Relaxed structures from a DFT study of ZnMe2 adsorbed on bare amorphous InGaZnO4

They can include metastable forms and reference structures, such as a clean host or a free molecule. Learned potentials proposed many of the starting structures, and made any amorphous part.

A slab (C2Ga12H12In12O51Zn13), relaxed in r2SCAN+rVV10 with the first 49 atoms held:
102
Lattice="10.829 0 0 0.3179 10.7511 0 0 0 32" pbc="T T F"
H 6.159 1.301 5.038
H 9.985 6.903 5
O 6.706 1.677 5.732
H 1.831 8.44 5.737
O 10.09 6.826 5.95
H 6.772 5.285 6.134
O 8.868 9.608 6.05
O 2.513 8.651 6.381
H 3.297 10.146 6.561
Zn 3.717 7.121 6.902
Zn 6.086 3.032 7.03
O 6.423 4.947 6.963
O 2.601 5.678 7.016
In 7.698 0.346 7.124
Zn 0.766 6.134 7.088
Ga 9.493 8.29 7.071
O 3.888 10.652 7.162
O 5.386 7.717 7.442
O 4.489 2.702 8.114
O 0.259 7.92 8.051
O 1.716 3.176 8.243
Zn 1.709 9.127 8.236
Ga 4.83 9.322 8.173
O 7.258 2.042 8.269
In 2.622 1.39 8.402
H 9.552 5.044 8.396
O 10.501 5.272 8.447
O 8.415 7.617 8.45
O 6.345 10.305 8.376
In 3.377 4.463 8.578
In 6.727 6.307 8.645
O 9.246 10.389 8.787
O 0.994 0.127 8.881
O 3.435 8.629 9.243
In 5.629 1.426 9.6
O 8.09 4.944 9.619
O 4.987 5.459 9.582
Ga 10.218 0.599 9.681
O 9.913 2.411 9.734
Zn 8.079 2.971 9.749
In 10.23 7.105 9.838
In 7.68 9.351 9.783
In 0.573 3.853 9.89
O 3.678 0.929 10.12
O 2.184 5.177 10.183
Zn 4.381 7.154 10.381
O 6.287 7.765 10.385
O 6.467 2.804 10.964
Zn 2.419 8.977 10.968
O 0.578 8.466 10.918
O 6.59 0.094 10.952
O 10.425 5.543 11.201
Zn 5.724 4.583 11.305
O 1.532 2.501 11.412
Ga 8.69 5.014 11.435
O 8.767 8.309 11.362
O 10.009 0.32 11.537
Ga 2.925 1.267 11.796
O 3.186 7.304 11.894
Ga 10.229 9.29 12.055
O 8.997 3.368 12.224
In 2.393 5.364 12.219
O 7.174 5.725 12.187
Ga 7.078 7.588 12.212
O 2.81 10.275 12.286
In 6.412 1.247 12.593
In 10.698 2.08 12.619
O 4.3 4.601 12.634
O 4.359 1.701 12.871
O 5.669 8.533 13.082
Zn 3.807 8.491 13.331
O 1.264 4.69 13.807
O 6.55 2.928 13.923
Ga 4.709 3.281 13.856
O 10.674 9.551 13.85
O 1.407 1.513 14.008
Ga 8.304 3.337 13.985
O 7.967 7.881 13.98
Zn 1.858 10.419 14.026
O 7.527 10.679 13.987
Zn 9.024 0.108 14.332
O 9.442 1.933 14.362
O 8.977 4.894 14.63
Ga 6.656 9.138 14.56
O 2.463 8.735 14.675
Zn 0.782 8.02 14.842
Ga 10.79 5.045 15.14
Ga 8.487 6.623 15.202
In 1.981 3.074 15.251
O 3.944 3.239 15.456
H 3.362 6.103 15.537
O 10.382 6.834 15.468
C 5.723 9.48 16.234
H 4.752 8.983 16.27
H 5.561 10.559 16.295
O 0.539 3.891 16.368
Zn 5.632 6.352 16.529
C 3.738 6.227 16.557
O 7.386 6.57 16.58
H 3.297 7.13 16.983
H 3.429 5.356 17.135
H 6.319 9.162 17.089

A slab (C2Ga12H12In12O51Zn13), relaxed in r2SCAN+rVV10 with the first 49 atoms held:
102
Lattice="10.829 0 0 0.3179 10.7511 0 0 0 32" pbc="T T F"
H 6.159 1.301 5.038
H 9.985 6.903 5
O 6.706 1.677 5.732
H 1.831 8.44 5.737
O 10.09 6.826 5.95
H 6.772 5.285 6.134
O 8.868 9.608 6.05
O 2.513 8.651 6.381
H 3.297 10.146 6.561
Zn 3.717 7.121 6.902
Zn 6.086 3.032 7.03
O 6.423 4.947 6.963
O 2.601 5.678 7.016
In 7.698 0.346 7.124
Zn 0.766 6.134 7.088
Ga 9.493 8.29 7.071
O 3.888 10.652 7.162
O 5.386 7.717 7.442
O 4.489 2.702 8.114
O 0.259 7.92 8.051
O 1.716 3.176 8.243
Zn 1.709 9.127 8.236
Ga 4.83 9.322 8.173
O 7.258 2.042 8.269
In 2.622 1.39 8.402
H 9.552 5.044 8.396
O 10.501 5.272 8.447
O 8.415 7.617 8.45
O 6.345 10.305 8.376
In 3.377 4.463 8.578
In 6.727 6.307 8.645
O 9.246 10.389 8.787
O 0.994 0.127 8.881
O 3.435 8.629 9.243
In 5.629 1.426 9.6
O 8.09 4.944 9.619
O 4.987 5.459 9.582
Ga 10.218 0.599 9.681
O 9.913 2.411 9.734
Zn 8.079 2.971 9.749
In 10.23 7.105 9.838
In 7.68 9.351 9.783
In 0.573 3.853 9.89
O 3.678 0.929 10.12
O 2.184 5.177 10.183
Zn 4.381 7.154 10.381
O 6.287 7.765 10.385
O 6.467 2.804 10.964
Zn 2.419 8.977 10.968
O 0.605 8.432 10.948
O 6.543 0.064 11.001
O 10.437 5.52 11.201
O 8.827 8.283 11.177
Zn 5.703 4.554 11.273
Ga 8.701 4.997 11.411
O 9.946 0.285 11.512
O 1.474 2.462 11.472
Ga 2.917 1.268 11.785
O 3.253 7.335 11.928
Ga 7.129 7.516 12.126
Ga 10.204 9.242 12.085
In 2.388 5.43 12.208
O 7.159 5.652 12.168
O 9.019 3.398 12.297
O 2.864 10.272 12.281
O 4.26 4.58 12.579
In 6.404 1.138 12.698
In 10.593 1.954 12.659
O 4.337 1.686 12.91
O 5.826 8.435 13.243
Zn 3.927 8.473 13.401
O 8.382 7.804 13.553
Ga 4.696 3.304 13.826
O 1.265 4.744 13.823
O 10.738 9.574 13.801
O 6.511 2.899 13.927
Ga 8.22 3.443 13.98
Zn 1.843 10.357 13.967
O 1.268 1.457 14.078
O 7.601 10.666 14.197
O 9.355 2.057 14.514
Ga 7.111 8.938 14.509
O 2.543 8.716 14.69
O 8.851 4.975 14.822
Zn 0.783 8.14 14.867
Ga 10.746 5.093 15.042
Zn 9.055 0.092 15.059
In 1.977 3.058 15.102
Ga 8.597 6.847 15.128
O 3.884 3.409 15.414
O 10.462 6.838 15.515
O 7.408 7.9 15.988
O 0.358 3.732 16.197
Zn 9.624 2.657 16.5
C 10.226 10.281 16.742
H 10.239 9.189 16.83
H 0.435 10.632 16.809
H 7.423 1.757 17.34
H 9.698 10.64 17.627
C 8.16 2.457 17.736
H 7.673 3.42 17.902
H 8.517 2.084 18.697

A slab (C2Ga12H12In12O51Zn13), relaxed in r2SCAN+rVV10 with the first 49 atoms held:
102
Lattice="10.829 0 0 0.3179 10.7511 0 0 0 32" pbc="T T F"
H 6.159 1.301 5.038
H 9.985 6.903 5
O 6.706 1.677 5.732
H 1.831 8.44 5.737
O 10.09 6.826 5.95
H 6.772 5.285 6.134
O 8.868 9.608 6.05
O 2.513 8.651 6.381
H 3.297 10.146 6.561
Zn 3.717 7.121 6.902
Zn 6.086 3.032 7.03
O 6.423 4.947 6.963
O 2.601 5.678 7.016
In 7.698 0.346 7.124
Zn 0.766 6.134 7.088
Ga 9.493 8.29 7.071
O 3.888 10.652 7.162
O 5.386 7.717 7.442
O 4.489 2.702 8.114
O 0.259 7.92 8.051
O 1.716 3.176 8.243
Zn 1.709 9.127 8.236
Ga 4.83 9.322 8.173
O 7.258 2.042 8.269
In 2.622 1.39 8.402
H 9.552 5.044 8.396
O 10.501 5.272 8.447
O 8.415 7.617 8.45
O 6.345 10.305 8.376
In 3.377 4.463 8.578
In 6.727 6.307 8.645
O 9.246 10.389 8.787
O 0.994 0.127 8.881
O 3.435 8.629 9.243
In 5.629 1.426 9.6
O 8.09 4.944 9.619
O 4.987 5.459 9.582
Ga 10.218 0.599 9.681
O 9.913 2.411 9.734
Zn 8.079 2.971 9.749
In 10.23 7.105 9.838
In 7.68 9.351 9.783
In 0.573 3.853 9.89
O 3.678 0.929 10.12
O 2.184 5.177 10.183
Zn 4.381 7.154 10.381
O 6.287 7.765 10.385
O 6.467 2.804 10.964
Zn 2.419 8.977 10.968
O 6.567 0.076 11.015
O 0.614 8.39 10.977
O 10.424 5.498 11.18
O 8.82 8.273 11.187
Zn 5.677 4.551 11.293
Ga 8.688 4.988 11.426
O 9.973 0.262 11.524
O 1.477 2.522 11.461
Ga 2.879 1.279 11.789
O 3.275 7.376 11.898
Ga 7.118 7.495 12.126
Ga 10.21 9.21 12.069
In 2.36 5.506 12.199
O 7.139 5.641 12.161
O 9.008 3.412 12.337
O 2.795 10.296 12.254
In 10.61 1.998 12.629
O 4.218 4.592 12.591
In 6.36 1.174 12.695
O 4.307 1.673 12.918
O 5.79 8.373 13.236
Zn 3.912 8.46 13.402
O 8.343 7.767 13.585
Ga 4.582 3.287 13.826
O 1.25 5.801 13.885
O 10.645 9.497 13.852
Zn 1.754 10.313 13.937
O 1.277 1.433 13.995
O 6.46 2.918 13.967
Ga 8.233 3.376 14.057
O 7.437 10.599 14.23
Zn 9.005 0.043 14.404
O 9.315 1.9 14.402
Ga 7.024 8.834 14.541
O 2.519 8.735 14.64
Zn 0.962 7.712 14.669
O 8.937 4.903 14.858
Ga 10.82 5.123 15.125
Ga 8.626 6.812 15.173
O 3.557 3.413 15.296
O 10.407 6.865 15.686
In 1.902 2.195 15.82
Zn 2.796 5.08 15.949
O 7.355 7.814 16.011
O 1.019 4.059 16.122
H 4.348 7.073 16.273
C 3.509 6.643 16.823
H 2.675 10.478 16.844
H 2.772 7.428 16.992
C 2.015 0.655 17.304
H 1.028 0.501 17.738
H 3.888 6.314 17.794
H 2.71 0.949 18.088
